Relaxed structures from a DFT study of interstitial O in amorphous In-Ga-Zn oxide (In:Ga:Zn = 5:1:6)

They can include metastable forms and reference structures, such as a clean host or a free molecule. Learned potentials proposed many of the starting structures, and made any amorphous part.

A periodic cell (Ga6In30O91Zn36), relaxed in r2SCAN:
163
Lattice="12.7451 0 0 0 12.7451 0 0 0 12.7451" pbc="T T T"
O 6.195 1.562 0.053
O 6.795 4.498 0.191
Ga 2.95 5.139 0.208
O 9.012 12.53 0.196
O 10.542 6.258 0.34
O 1.149 11.55 0.281
O 4.775 10.99 0.493
O 3.758 3.501 0.552
O 4.125 6.488 0.55
O 9.385 8.932 0.591
Zn 11.321 9.219 0.826
O 1.3 1.757 0.851
Zn 8.608 4.01 0.894
O 1.383 5.674 1.068
Zn 2.986 11.635 1.083
Zn 12.391 12.524 1.112
Zn 12.504 2.889 1.163
Zn 8.996 10.864 1.257
O 11.009 11.085 1.382
In 5.797 3.095 1.462
O 2.565 9.439 1.457
In 9.133 7.023 1.669
O 7.096 7.104 1.752
Zn 3.31 7.624 1.833
In 9.406 1.268 1.868
In 5.715 9.597 1.907
O 11.52 1.274 2.077
In 2.658 2.327 2.247
O 7.723 2.553 2.187
O 9.117 4.979 2.449
O 12.231 8.681 2.464
O 7.697 10.053 2.5
O 2.998 12.683 2.773
O 4.637 2.171 2.919
O 12.289 3.905 2.899
O 2.84 4.284 3.079
O 4.837 8.07 3.113
In 1.307 9.417 3.146
O 0.428 11.416 3.18
O 9.118 12.338 3.21
In 1.094 5.436 3.302
O 5.949 4.627 3.397
O 2.08 7.34 3.372
Zn 6.251 6.643 3.451
O 5.35 11.03 3.537
In 11.06 11.389 3.495
Zn 10.67 4.926 3.629
O 9.682 7.535 3.601
In 4.869 0.322 3.731
Zn 7.355 11.485 3.855
Ga 1.554 12.648 3.921
O 1.347 1.778 3.977
O 9.721 2.376 3.98
In 7.92 3.679 3.957
Ga 11.408 8.101 3.975
In 11.864 2.117 4.096
Zn 8.479 9.059 4.074
Ga 4.27 4.37 4.243
O 12.007 6.266 4.214
O 6.837 0.52 4.563
O 10.383 9.795 4.643
O 2.606 9.818 4.78
O 11.262 0.172 4.933
Zn 9.231 0.748 4.886
O 7.289 7.508 4.91
In 3.556 7.816 4.864
O 9.251 4.856 5.175
Zn 4.47 10.557 5.233
O 4.319 5.923 5.342
Zn 8.982 6.72 5.425
O 12.626 8.581 5.369
O 1.503 5.007 5.525
O 7.62 10.24 5.501
O 3.867 3.166 5.631
O 1.471 12.289 5.709
O 4.387 12.51 5.818
In 1.756 2.912 5.889
O 7.121 3.077 5.968
O 12.483 2.469 6.124
In 0.143 6.549 6.198
Zn 6.635 8.573 6.349
O 4.723 8.97 6.326
Zn 12.399 12.566 6.423
In 6.364 0.728 6.542
O 2.079 7.54 6.545
In 1.465 9.621 6.591
O 8.701 0.273 6.705
In 10.998 9.376 6.695
Zn 5.489 3.581 6.772
Zn 8.601 4.073 6.806
O 10.053 7.534 6.777
Ga 8.241 11.171 6.928
Ga 2.865 12.507 6.895
In 3.039 5.686 7.077
O 12.528 10.696 7.246
O 11.852 5.302 7.472
O 2.286 1.399 7.596
Zn 11.689 3.42 7.595
O 2.795 10.851 7.742
O 6.675 11.702 7.756
O 5.28 1.799 7.909
O 9.736 2.957 7.908
O 9.611 10.486 7.882
O 4.598 4.624 8.093
O 12.324 8.021 8.095
O 11.869 0.328 8.221
In 9.912 0.933 8.307
O 1.934 4.229 8.27
O 8.415 5.529 8.327
O 6.56 8.454 8.342
Zn 4.524 8.735 8.313
In 10.55 6.41 8.553
In 3.445 2.795 8.75
O 3.481 7.143 8.892
Zn 0.738 1.268 8.973
O 0.454 8.71 9.09
Zn 12.386 11.327 9.134
O 12.241 2.806 9.427
In 7.213 6.849 9.435
Zn 8.835 3.893 9.475
Zn 6.012 1.575 9.649
In 6.453 10.906 9.631
Zn 9.561 9.745 9.673
Zn 2.672 10.79 9.721
Zn 4.168 5.495 9.824
O 4.575 10.11 9.849
O 1.292 12.154 9.883
O 10.207 7.865 10.026
O 7.52 2.763 10.234
In 0.909 4.19 10.223
In 1.872 7.408 10.193
O 9.677 0.905 10.347
O 10.259 4.803 10.341
O 2.007 2.266 10.428
O 4.731 2.905 10.428
O 0.194 6.206 10.505
O 11.162 10.657 10.502
O 5.834 5.797 10.628
Zn 11.858 8.747 10.631
O 8.025 10.183 10.669
O 6.41 12.735 10.654
O 2.661 5.313 11.084
O 2.493 9.216 11.118
In 11.021 2.647 11.206
Zn 6.258 3.923 11.153
Zn 9.714 6.36 11.369
O 7.925 7.073 11.421
Zn 10.546 12.213 11.561
In 1.343 0.525 11.741
In 7.996 1.207 11.717
Zn 3.586 2.25 11.827
Zn 4.385 9.578 11.792
O 11.972 0.775 11.934
Zn 7.88 8.942 12.1
O 3.407 0.369 12.213
O 12.451 3.893 12.196
O 12.616 8.37 12.353
Zn 5.293 12.659 12.357
In 12.507 6.067 12.588
O 5.929 8.722 12.607
O 9.474 2.574 12.702
In 6.147 6.563 12.707
Zn 1.333 9.64 12.667

A periodic cell (Ga6In30O91Zn36), relaxed in HSE06:
163
Lattice="12.7451 0 0 0 12.7451 0 0 0 12.7451" pbc="T T T"
O 9.475 2.53 0.018
O 6.214 1.561 0.063
O 6.773 4.483 0.198
Ga 2.962 5.14 0.213
O 9.008 12.527 0.19
O 10.581 6.325 0.328
O 1.152 11.554 0.277
O 4.776 10.986 0.484
O 3.753 3.497 0.564
O 4.142 6.475 0.566
O 9.378 8.943 0.595
Zn 11.318 9.214 0.845
O 1.31 1.735 0.872
Zn 8.582 3.99 0.897
O 1.402 5.692 1.077
Zn 2.989 11.656 1.079
Zn 12.38 12.528 1.101
Zn 12.516 2.869 1.183
Zn 8.999 10.866 1.25
O 2.566 9.437 1.45
O 11.006 11.088 1.407
In 5.797 3.081 1.471
In 9.149 7.018 1.65
O 7.124 7.078 1.726
Zn 3.315 7.626 1.833
In 9.399 1.273 1.885
In 5.707 9.622 1.903
O 11.51 1.262 2.105
O 7.713 2.56 2.221
In 2.659 2.328 2.251
O 9.137 4.983 2.425
O 12.265 8.677 2.461
O 7.678 10.078 2.49
O 3 12.669 2.795
O 4.631 2.141 2.896
O 12.306 3.898 2.913
O 2.829 4.27 3.095
O 4.837 8.094 3.104
In 1.321 9.428 3.127
O 0.422 11.411 3.198
O 9.103 12.368 3.234
In 1.104 5.439 3.294
O 5.931 4.637 3.388
Zn 6.25 6.656 3.415
O 2.089 7.339 3.379
O 5.347 11.05 3.536
In 11.055 11.432 3.495
Zn 10.687 4.918 3.613
O 9.703 7.565 3.562
In 4.856 0.326 3.754
Zn 7.348 11.499 3.865
Ga 1.544 12.651 3.916
O 1.341 1.776 3.97
O 9.724 2.392 3.996
In 7.925 3.712 3.957
Ga 11.426 8.109 3.959
Zn 8.487 9.082 4.047
In 11.855 2.122 4.11
Ga 4.265 4.387 4.245
O 12.028 6.272 4.193
O 6.801 0.52 4.618
O 10.407 9.817 4.61
O 2.584 9.804 4.78
O 11.255 0.188 4.946
Zn 9.215 0.777 4.913
O 7.293 7.531 4.862
In 3.551 7.808 4.863
O 9.282 4.884 5.148
Zn 4.444 10.544 5.212
Zn 8.986 6.739 5.348
O 4.296 5.926 5.351
O 12.611 8.562 5.382
O 1.509 4.998 5.537
O 7.642 10.252 5.502
O 3.862 3.161 5.612
O 1.467 12.318 5.704
O 4.363 12.488 5.834
In 1.763 2.901 5.853
O 7.144 3.185 5.938
O 12.497 2.51 6.119
In 0.158 6.538 6.169
Zn 6.634 8.561 6.324
O 4.72 8.961 6.307
Zn 12.4 12.566 6.425
O 2.071 7.53 6.543
In 6.306 0.627 6.579
In 11.005 9.415 6.65
In 1.458 9.599 6.584
O 8.698 0.273 6.743
O 9.993 7.62 6.715
Zn 5.491 3.557 6.755
Zn 8.649 4.091 6.78
Ga 8.262 11.169 6.933
Ga 2.837 12.501 6.904
In 3.03 5.673 7.082
O 12.541 10.694 7.233
O 11.805 5.354 7.447
O 2.295 1.407 7.599
Zn 11.722 3.459 7.618
O 2.763 10.844 7.737
O 6.686 11.647 7.771
O 5.3 1.787 7.9
O 9.758 2.967 7.891
O 9.63 10.477 7.87
O 4.581 4.598 8.081
O 12.321 8.049 8.084
O 11.865 0.333 8.219
In 9.926 0.96 8.315
O 1.935 4.252 8.313
O 6.547 8.351 8.304
Zn 4.55 8.695 8.308
O 8.493 5.554 8.372
In 10.514 6.535 8.433
In 3.434 2.801 8.748
O 3.456 7.129 8.886
Zn 0.733 1.281 8.984
O 0.407 8.688 9.098
Zn 12.386 11.33 9.128
O 12.255 2.824 9.444
Zn 8.845 3.867 9.454
In 7.23 6.832 9.458
Zn 6.014 1.589 9.657
Zn 9.562 9.751 9.664
Zn 2.664 10.77 9.712
In 6.439 10.925 9.661
Zn 4.166 5.492 9.815
O 4.586 10.094 9.839
O 1.29 12.154 9.891
O 10.2 7.829 10.015
O 7.511 2.755 10.243
In 1.856 7.401 10.176
O 9.672 0.924 10.343
In 0.925 4.18 10.262
O 2.006 2.257 10.438
O 4.715 2.898 10.417
O 10.19 4.604 10.545
O 0.214 6.193 10.537
O 11.147 10.66 10.492
O 5.835 5.792 10.623
Zn 11.831 8.741 10.648
O 7.987 10.103 10.625
O 6.413 12.739 10.661
O 2.672 5.304 11.099
O 2.494 9.195 11.099
In 11.018 2.685 11.247
Zn 6.249 3.916 11.155
Zn 9.734 6.287 11.353
O 7.941 7.029 11.43
Zn 10.544 12.242 11.543
In 1.345 0.521 11.745
In 8.006 1.218 11.728
Zn 3.572 2.26 11.829
Zn 4.39 9.562 11.786
O 11.978 0.79 11.94
Zn 7.881 8.902 12.098
O 3.405 0.376 12.22
O 12.492 3.895 12.228
O 12.617 8.39 12.353
Zn 5.291 12.673 12.363
In 12.531 6.07 12.605
O 5.927 8.708 12.621
In 6.149 6.549 12.708
Zn 1.344 9.643 12.653

A periodic cell (Ga6In30O91Zn36, charge -1, net moment 1 μB), relaxed in r2SCAN:
163
Lattice="12.7451 0 0 0 12.7451 0 0 0 12.7451" pbc="T T T"
Zn 1.324 9.611 0.01
O 6.209 1.553 0.056
O 6.789 4.496 0.19
Ga 2.971 5.169 0.231
O 9.016 12.507 0.182
O 10.579 6.293 0.312
O 1.144 11.549 0.293
O 4.772 10.987 0.537
O 3.764 3.52 0.567
O 4.143 6.519 0.59
O 9.388 8.947 0.594
Zn 11.334 9.233 0.75
O 1.291 1.765 0.849
Zn 8.598 3.994 0.875
O 1.405 5.73 1.078
Zn 2.962 11.578 1.143
Zn 12.382 12.54 1.091
Zn 12.513 2.91 1.161
Zn 8.999 10.86 1.249
O 11.015 11.088 1.372
In 5.79 3.086 1.46
In 9.141 7.016 1.618
O 2.506 9.479 1.594
O 7.106 7.093 1.745
In 9.398 1.266 1.86
Zn 3.271 7.663 1.851
In 5.711 9.599 1.932
O 11.515 1.271 2.088
In 2.659 2.313 2.239
O 7.706 2.549 2.196
O 9.118 4.975 2.417
O 12.244 8.632 2.379
O 7.686 10.076 2.498
O 2.986 12.684 2.796
O 4.635 2.15 2.913
O 12.283 3.911 2.892
O 2.832 4.273 3.079
O 4.819 8.075 3.119
O 0.414 11.412 3.22
O 9.097 12.356 3.209
In 1.093 5.432 3.305
In 1.24 9.388 3.307
O 5.928 4.626 3.387
Zn 6.215 6.638 3.417
O 2.084 7.32 3.415
In 11.051 11.43 3.476
Zn 10.662 4.92 3.603
O 9.667 7.529 3.557
O 5.334 11.018 3.583
In 4.853 0.311 3.757
In 7.899 3.68 3.948
Ga 11.397 8.097 3.895
Zn 7.342 11.488 3.873
Ga 1.536 12.66 3.93
O 1.324 1.796 3.952
O 9.71 2.388 3.985
Zn 8.472 9.065 4.044
In 11.848 2.125 4.101
Ga 4.255 4.37 4.248
O 11.987 6.267 4.201
O 6.823 0.524 4.582
O 10.369 9.8 4.562
O 7.245 7.534 4.848
O 11.229 0.185 4.944
Zn 9.204 0.762 4.892
In 3.554 7.821 4.898
O 2.573 9.801 4.918
O 9.237 4.863 5.145
O 12.666 8.634 5.223
Zn 8.924 6.71 5.32
Zn 4.415 10.553 5.281
O 4.304 5.912 5.354
O 1.478 4.974 5.531
O 7.64 10.243 5.504
O 3.863 3.152 5.627
O 1.47 12.407 5.724
O 4.377 12.51 5.847
In 1.749 2.874 5.88
O 7.13 3.107 5.96
O 12.473 2.461 6.132
In 0.124 6.539 6.173
Zn 6.67 8.571 6.345
O 4.751 8.949 6.345
Zn 12.397 12.597 6.421
In 6.343 0.684 6.565
O 2.058 7.481 6.561
In 10.983 9.416 6.598
O 8.672 0.271 6.711
O 9.751 7.714 6.708
Zn 5.49 3.555 6.772
Zn 8.651 4.051 6.782
In 1.423 9.509 6.805
Ga 8.246 11.159 6.946
Ga 2.847 12.501 6.93
In 3.03 5.658 7.088
O 12.505 10.723 7.198
O 11.638 5.278 7.307
O 2.288 1.416 7.62
Zn 11.689 3.413 7.623
O 12.148 7.943 7.797
O 2.798 10.86 7.763
O 6.671 11.667 7.768
O 5.285 1.788 7.92
O 9.728 2.92 7.904
O 9.651 10.532 7.882
O 4.595 4.591 8.097
O 11.873 0.342 8.229
In 9.905 0.895 8.312
O 1.922 4.248 8.3
In 10.464 6.558 8.346
O 6.596 8.434 8.334
Zn 4.563 8.716 8.321
O 8.455 5.529 8.351
In 3.435 2.795 8.769
O 3.531 7.119 8.886
Zn 0.733 1.275 9.002
Zn 12.409 11.317 9.111
O 0.921 9.085 9.217
O 12.264 2.835 9.438
Zn 8.831 3.858 9.453
In 7.242 6.855 9.454
In 6.427 10.873 9.642
Zn 5.99 1.548 9.671
Zn 9.617 9.742 9.671
Zn 2.505 10.595 9.728
Zn 4.189 5.479 9.829
O 4.56 10.056 9.847
O 1.294 12.171 9.889
O 10.282 7.838 9.988
O 7.505 2.728 10.227
In 1.955 7.468 10.211
O 9.673 0.884 10.348
In 0.928 4.216 10.259
O 4.732 2.906 10.44
Zn 12.043 8.715 10.381
O 2.017 2.279 10.452
O 10.186 4.608 10.521
O 0.252 6.271 10.473
O 11.191 10.642 10.486
O 5.858 5.797 10.633
O 8.037 10.142 10.618
O 6.388 12.701 10.671
O 2.694 5.322 11.108
In 11.023 2.688 11.233
Zn 6.277 3.912 11.151
Zn 9.783 6.32 11.309
O 2.607 9.161 11.323
O 7.981 7.055 11.425
Zn 10.573 12.209 11.532
In 1.362 0.506 11.746
In 8 1.179 11.71
Zn 3.575 2.27 11.841
Zn 4.446 9.583 11.814
O 11.978 0.795 11.932
Zn 7.918 8.938 12.08
O 12.498 3.944 12.205
O 3.411 0.403 12.282
O 12.611 8.406 12.252
Zn 5.277 12.657 12.385
In 12.55 6.15 12.57
O 5.988 8.737 12.619
O 9.471 2.53 12.742
In 6.158 6.571 12.704

A periodic cell (Ga6In30O91Zn36, charge -1, net moment 1 μB), relaxed in HSE06:
163
Lattice="12.7451 0 0 0 12.7451 0 0 0 12.7451" pbc="T T T"
O 9.476 2.512 0.024
Zn 1.34 9.615 0.004
O 6.229 1.558 0.063
O 6.77 4.486 0.196
Ga 2.977 5.166 0.234
O 9.014 12.514 0.178
O 10.606 6.348 0.305
O 1.147 11.557 0.296
O 4.776 10.99 0.53
O 3.767 3.518 0.576
O 4.147 6.51 0.597
O 9.374 8.953 0.595
Zn 11.322 9.223 0.77
O 1.31 1.769 0.851
Zn 8.579 3.984 0.873
O 1.41 5.727 1.082
Zn 2.967 11.594 1.143
Zn 12.365 12.535 1.083
Zn 12.527 2.902 1.171
Zn 8.997 10.865 1.247
O 11.007 11.089 1.395
In 5.793 3.077 1.468
In 9.151 7.012 1.609
O 2.51 9.48 1.595
O 7.127 7.062 1.723
In 9.395 1.271 1.875
Zn 3.28 7.663 1.858
In 5.7 9.624 1.933
O 11.508 1.266 2.099
In 2.664 2.315 2.242
O 7.705 2.56 2.218
O 9.138 4.979 2.395
O 12.266 8.642 2.389
O 7.669 10.092 2.493
O 2.986 12.672 2.817
O 4.633 2.118 2.886
O 12.298 3.9 2.902
O 2.826 4.261 3.09
O 4.822 8.095 3.118
O 0.405 11.407 3.241
O 9.085 12.376 3.224
In 1.102 5.429 3.301
In 1.251 9.396 3.295
O 5.913 4.633 3.381
Zn 6.221 6.651 3.394
O 2.088 7.317 3.419
O 9.688 7.551 3.528
In 11.043 11.451 3.48
Zn 10.679 4.913 3.586
O 5.327 11.035 3.582
In 4.841 0.314 3.777
O 1.319 1.795 3.939
In 7.91 3.711 3.946
Ga 11.413 8.095 3.889
Zn 7.334 11.495 3.883
Ga 1.524 12.663 3.925
O 9.712 2.392 3.989
Zn 8.478 9.078 4.028
In 11.841 2.125 4.103
O 12.01 6.265 4.18
Ga 4.252 4.386 4.25
O 10.382 9.815 4.549
O 6.791 0.519 4.634
O 7.264 7.539 4.822
O 11.223 0.196 4.944
Zn 9.193 0.779 4.912
In 3.541 7.812 4.901
O 2.546 9.781 4.924
O 9.276 4.877 5.123
O 12.648 8.607 5.242
Zn 8.947 6.722 5.28
Zn 4.386 10.537 5.26
O 4.282 5.914 5.362
O 1.484 4.965 5.538
O 7.65 10.25 5.504
O 3.855 3.143 5.604
O 1.464 12.441 5.719
In 1.754 2.864 5.846
O 7.141 3.215 5.926
O 4.349 12.486 5.858
O 12.484 2.491 6.117
In 0.132 6.533 6.151
Zn 6.659 8.555 6.319
O 4.741 8.94 6.327
Zn 12.391 12.592 6.416
In 6.286 0.58 6.599
O 2.05 7.468 6.562
In 10.992 9.428 6.57
O 8.678 0.263 6.743
O 9.814 7.706 6.663
Zn 5.484 3.526 6.754
Zn 8.665 4.085 6.768
In 1.413 9.488 6.818
Ga 8.266 11.15 6.947
Ga 2.818 12.496 6.937
In 3.017 5.644 7.092
O 12.509 10.722 7.181
O 11.676 5.319 7.339
O 2.295 1.422 7.621
Zn 11.713 3.443 7.624
O 12.177 7.975 7.8
O 2.768 10.856 7.761
O 6.685 11.615 7.782
O 5.309 1.775 7.908
O 9.742 2.942 7.89
O 9.655 10.485 7.862
O 4.576 4.567 8.086
O 11.866 0.351 8.22
In 9.917 0.934 8.312
O 1.927 4.262 8.335
In 10.459 6.593 8.314
O 6.585 8.338 8.297
Zn 4.588 8.684 8.32
O 8.49 5.54 8.367
In 3.424 2.798 8.769
O 3.511 7.111 8.887
Zn 0.726 1.286 9.011
Zn 12.408 11.32 9.098
O 0.891 9.069 9.21
Zn 8.849 3.852 9.449
O 12.261 2.852 9.453
In 7.238 6.822 9.461
Zn 6.001 1.57 9.674
Zn 9.609 9.736 9.664
Zn 2.497 10.593 9.726
In 6.42 10.898 9.673
Zn 4.175 5.475 9.822
O 4.58 10.046 9.84
O 1.286 12.174 9.898
O 10.291 7.825 9.973
O 7.506 2.737 10.239
In 1.941 7.48 10.192
O 9.668 0.908 10.339
In 0.935 4.215 10.279
O 4.716 2.892 10.43
Zn 12.031 8.736 10.411
O 2.006 2.273 10.455
O 0.279 6.267 10.506
O 11.174 10.655 10.47
O 10.143 4.56 10.605
O 5.847 5.788 10.633
O 8.009 10.093 10.592
O 6.397 12.715 10.674
O 2.7 5.295 11.121
Zn 6.258 3.904 11.159
In 11.031 2.696 11.259
Zn 9.795 6.319 11.306
O 2.611 9.153 11.308
O 7.974 7.033 11.415
Zn 10.565 12.232 11.513
In 8.01 1.197 11.719
In 1.364 0.501 11.751
Zn 3.551 2.283 11.843
Zn 4.448 9.572 11.812
O 11.983 0.799 11.934
Zn 7.903 8.912 12.079
O 12.504 3.947 12.217
O 3.408 0.408 12.278
O 12.613 8.423 12.266
Zn 5.275 12.677 12.387
In 12.566 6.154 12.58
O 5.977 8.724 12.641
In 6.153 6.56 12.705

A periodic cell (Ga6In30O91Zn36, charge -1, net moment 1 μB), relaxed in r2SCAN:
163
Lattice="12.7451 0 0 0 12.7451 0 0 0 12.7451" pbc="T T T"
O 6.188 1.541 0.111
O 6.753 4.467 0.214
O 9.019 12.528 0.186
O 10.507 6.305 0.252
O 1.083 11.578 0.317
Ga 2.921 5.077 0.358
O 9.312 8.902 0.538
O 4.755 11.008 0.523
O 3.762 3.434 0.699
O 4.103 6.42 0.681
O 1.286 1.836 0.823
Zn 11.265 9.185 0.83
Zn 8.554 3.998 0.877
Zn 12.481 2.933 1.137
O 1.31 5.663 1.12
Zn 2.951 11.648 1.092
Zn 12.288 12.522 1.073
Zn 8.956 10.825 1.185
O 10.967 11.044 1.409
In 5.765 3.065 1.524
O 2.516 9.463 1.462
O 7.075 7.048 1.724
In 9.112 6.998 1.651
Zn 3.264 7.655 1.832
In 9.377 1.257 1.863
In 5.677 9.613 1.91
O 11.49 1.264 2.069
O 7.705 2.539 2.198
In 2.633 2.252 2.288
O 9.118 4.958 2.428
O 12.195 8.657 2.509
O 7.666 10.065 2.489
O 2.948 12.664 2.814
O 12.27 3.881 2.886
O 4.606 2.163 3.043
O 4.789 8.098 3.098
In 1.27 9.445 3.135
O 2.78 4.211 3.171
O 9.088 12.348 3.229
In 1.074 5.42 3.281
O 0.39 11.409 3.267
O 5.932 4.607 3.384
Zn 6.168 6.645 3.416
O 2.016 7.349 3.382
In 11.02 11.415 3.502
Zn 10.653 4.88 3.62
O 9.673 7.49 3.603
O 5.29 10.994 3.603
In 4.839 0.28 3.764
In 7.902 3.688 3.944
Zn 7.32 11.458 3.877
O 1.313 1.73 4.01
O 9.694 2.384 3.974
Ga 11.395 8.044 4.018
Zn 8.44 9.031 4.026
Ga 1.552 12.593 4.037
In 11.83 2.109 4.09
O 12.008 6.202 4.219
Ga 4.271 4.354 4.269
O 6.817 0.489 4.571
O 10.351 9.772 4.586
Zn 9.177 0.765 4.883
O 7.252 7.52 4.853
In 3.486 7.864 4.855
O 2.454 9.792 4.853
O 11.234 0.191 4.963
O 9.245 4.852 5.185
O 4.328 5.999 5.221
Zn 4.314 10.604 5.316
Zn 8.912 6.705 5.411
O 7.626 10.222 5.508
O 1.577 4.972 5.622
O 12.422 8.405 5.612
In 1.75 2.887 5.821
O 3.9 3.341 5.803
O 1.497 12.296 5.829
O 7.083 3.043 5.922
O 4.33 12.568 5.868
O 12.397 2.704 6.043
In 0.168 6.405 6.187
Zn 6.593 8.551 6.326
O 4.684 8.975 6.288
Zn 12.392 12.518 6.427
In 6.304 0.825 6.524
O 2.037 7.463 6.606
In 10.765 9.42 6.638
O 8.657 0.302 6.703
Zn 8.573 3.978 6.775
In 1.331 9.506 6.764
Zn 5.58 3.765 6.912
O 9.866 7.569 6.855
Ga 8.134 11.222 6.929
In 3.251 5.711 7.068
O 12.347 10.66 7.146
Ga 2.885 12.51 7.114
O 2.023 1.542 7.47
Zn 11.636 3.514 7.59
O 11.87 5.443 7.656
O 2.753 10.694 7.715
O 6.597 11.781 7.765
O 5.363 2.004 7.914
O 9.728 2.939 7.92
O 9.488 10.529 7.91
O 5.191 5.26 8.004
O 11.855 0.286 8.228
In 9.911 0.896 8.285
O 8.273 5.391 8.26
O 6.501 8.38 8.288
Zn 4.496 8.787 8.287
In 10.236 6.316 8.532
O 2.502 4.359 8.582
In 3.368 2.391 8.84
O 3.72 0.131 8.896
Zn 0.609 1.296 8.973
O 3.497 7.186 8.96
O 0.463 9.004 9.019
Zn 12.492 11.13 9.099
In 6.683 6.506 9.154
O 12.251 2.932 9.399
Zn 8.738 3.824 9.484
In 6.466 10.925 9.634
Zn 5.947 1.495 9.671
Zn 9.545 9.716 9.69
Zn 2.889 11.052 9.681
Zn 3.893 5.335 9.841
O 10.263 7.861 9.948
O 4.626 10.088 9.859
O 1.282 12.172 9.85
In 1.817 7.76 9.982
O 9.659 0.964 10.326
O 7.432 2.738 10.274
In 0.961 4.222 10.289
O 10.143 4.826 10.3
O 4.657 2.807 10.45
O 1.888 2.194 10.459
O 0.39 6.308 10.511
Zn 11.917 8.739 10.511
O 11.139 10.674 10.475
O 5.556 5.685 10.733
O 8.034 10.225 10.697
O 6.424 12.719 10.708
In 10.989 2.697 11.176
Zn 6.135 3.861 11.208
O 7.75 7.006 11.191
O 2.533 9.365 11.176
O 2.652 4.947 11.308
Zn 9.567 6.414 11.325
Zn 10.526 12.232 11.475
In 7.974 1.208 11.737
In 1.306 0.516 11.751
Zn 4.38 9.58 11.805
O 11.937 0.802 11.908
Zn 3.464 2.318 11.888
Zn 7.813 8.827 11.972
O 12.382 3.957 12.172
O 3.359 0.402 12.31
O 12.563 8.422 12.332
Zn 5.244 12.683 12.366
In 12.51 6.148 12.536
O 5.891 8.703 12.63
Zn 1.295 9.677 12.643
O 9.459 2.577 12.699
In 6.086 6.533 12.671

A periodic cell (Ga6In30O91Zn36, charge -1, net moment 1 μB), relaxed in HSE06:
163
Lattice="12.7451 0 0 0 12.7451 0 0 0 12.7451" pbc="T T T"
O 6.217 1.552 0.12
O 6.737 4.465 0.237
O 10.525 6.343 0.25
O 9.022 12.543 0.19
O 1.097 11.582 0.309
Ga 2.928 5.078 0.363
O 9.306 8.909 0.548
O 4.757 11.021 0.514
O 3.774 3.444 0.719
O 4.097 6.433 0.656
O 1.302 1.842 0.824
Zn 11.262 9.177 0.839
Zn 8.542 3.99 0.884
Zn 12.491 2.925 1.144
O 1.31 5.662 1.11
Zn 2.958 11.677 1.09
Zn 12.292 12.524 1.065
Zn 8.959 10.832 1.194
O 10.969 11.048 1.417
In 5.771 3.054 1.536
O 2.517 9.459 1.468
In 9.12 6.996 1.649
O 7.095 7.022 1.707
Zn 3.275 7.655 1.839
In 9.385 1.259 1.874
In 5.661 9.639 1.917
O 11.488 1.265 2.075
O 7.716 2.542 2.212
In 2.638 2.259 2.288
O 9.131 4.963 2.417
O 12.212 8.668 2.519
O 7.647 10.081 2.489
O 2.943 12.662 2.83
O 12.28 3.879 2.893
O 4.604 2.133 3.016
O 4.792 8.109 3.098
In 1.281 9.45 3.13
O 2.773 4.214 3.175
O 9.089 12.356 3.235
In 1.076 5.422 3.265
O 0.387 11.403 3.266
O 5.924 4.605 3.402
Zn 6.183 6.652 3.397
O 2.023 7.34 3.384
In 11.021 11.415 3.498
Zn 10.658 4.874 3.614
O 9.689 7.502 3.588
O 5.274 11.006 3.602
In 4.818 0.281 3.791
In 7.905 3.689 3.947
Zn 7.309 11.465 3.886
O 1.314 1.738 4.005
O 9.705 2.388 3.98
Ga 11.408 8.041 4.014
Zn 8.441 9.041 4.017
Ga 1.532 12.604 4.024
In 11.835 2.114 4.092
O 12.025 6.199 4.207
Ga 4.258 4.373 4.276
O 6.787 0.483 4.593
O 10.359 9.779 4.582
O 7.266 7.526 4.832
O 11.247 0.191 4.943
Zn 9.204 0.765 4.891
In 3.478 7.855 4.859
O 2.435 9.769 4.858
O 9.237 4.854 5.171
O 4.303 5.999 5.244
Zn 4.298 10.593 5.31
Zn 8.924 6.71 5.394
O 7.623 10.233 5.511
O 1.585 4.963 5.649
O 12.407 8.384 5.621
In 1.75 2.883 5.818
O 3.894 3.319 5.776
O 1.481 12.313 5.811
O 7.09 3.052 5.914
O 4.316 12.555 5.883
O 12.407 2.713 6.036
In 0.17 6.391 6.173
Zn 6.582 8.54 6.303
O 4.671 8.967 6.286
Zn 12.378 12.489 6.419
In 6.298 0.82 6.533
O 2.021 7.457 6.613
In 10.757 9.409 6.624
O 8.675 0.3 6.714
Zn 8.575 3.983 6.767
In 1.318 9.486 6.766
Zn 5.56 3.75 6.889
O 9.861 7.567 6.852
Ga 8.137 11.227 6.93
In 3.236 5.712 7.086
O 12.339 10.635 7.146
Ga 2.853 12.505 7.096
O 2.041 1.54 7.471
Zn 11.651 3.526 7.596
O 11.854 5.46 7.637
O 2.707 10.71 7.706
O 6.615 11.799 7.78
O 5.369 1.993 7.914
O 9.736 2.947 7.914
O 9.48 10.5 7.886
O 5.17 5.238 8.004
O 11.84 0.294 8.206
In 9.916 0.922 8.285
O 8.276 5.387 8.258
O 6.499 8.297 8.253
Zn 4.535 8.737 8.301
In 10.23 6.326 8.524
O 2.496 4.35 8.586
In 3.377 2.409 8.834
O 3.708 0.138 8.899
Zn 0.612 1.279 8.971
O 3.475 7.168 8.967
O 0.489 9.012 9.045
In 6.678 6.462 9.142
Zn 12.47 11.157 9.096
O 12.257 2.927 9.413
Zn 8.769 3.835 9.485
Zn 5.99 1.559 9.678
Zn 9.517 9.716 9.676
Zn 2.788 10.903 9.679
In 6.439 10.977 9.652
O 4.64 10.073 9.845
O 1.276 12.179 9.849
Zn 3.893 5.324 9.852
O 10.272 7.869 9.93
In 1.808 7.746 9.986
O 9.665 0.99 10.321
O 7.457 2.77 10.306
In 0.969 4.199 10.306
O 10.158 4.86 10.286
O 1.896 2.179 10.446
O 4.655 2.814 10.446
O 0.439 6.281 10.541
Zn 11.906 8.778 10.514
O 11.107 10.685 10.459
O 6.431 0.012 10.707
O 5.564 5.686 10.734
O 7.989 10.201 10.669
In 11.009 2.68 11.191
Zn 6.128 3.864 11.234
O 7.748 6.996 11.209
O 2.542 9.344 11.169
O 2.671 4.87 11.321
Zn 9.581 6.438 11.316
Zn 10.524 12.247 11.469
In 1.321 0.501 11.738
In 7.988 1.227 11.75
Zn 4.401 9.587 11.797
O 11.952 0.799 11.911
Zn 3.438 2.357 11.887
Zn 7.799 8.823 11.974
O 12.378 3.953 12.175
O 3.36 0.436 12.325
O 12.565 8.433 12.326
Zn 5.24 12.718 12.367
In 12.512 6.145 12.534
Zn 1.31 9.673 12.647
O 9.473 2.58 12.704
In 6.089 6.534 12.672
O 5.886 8.702 12.661
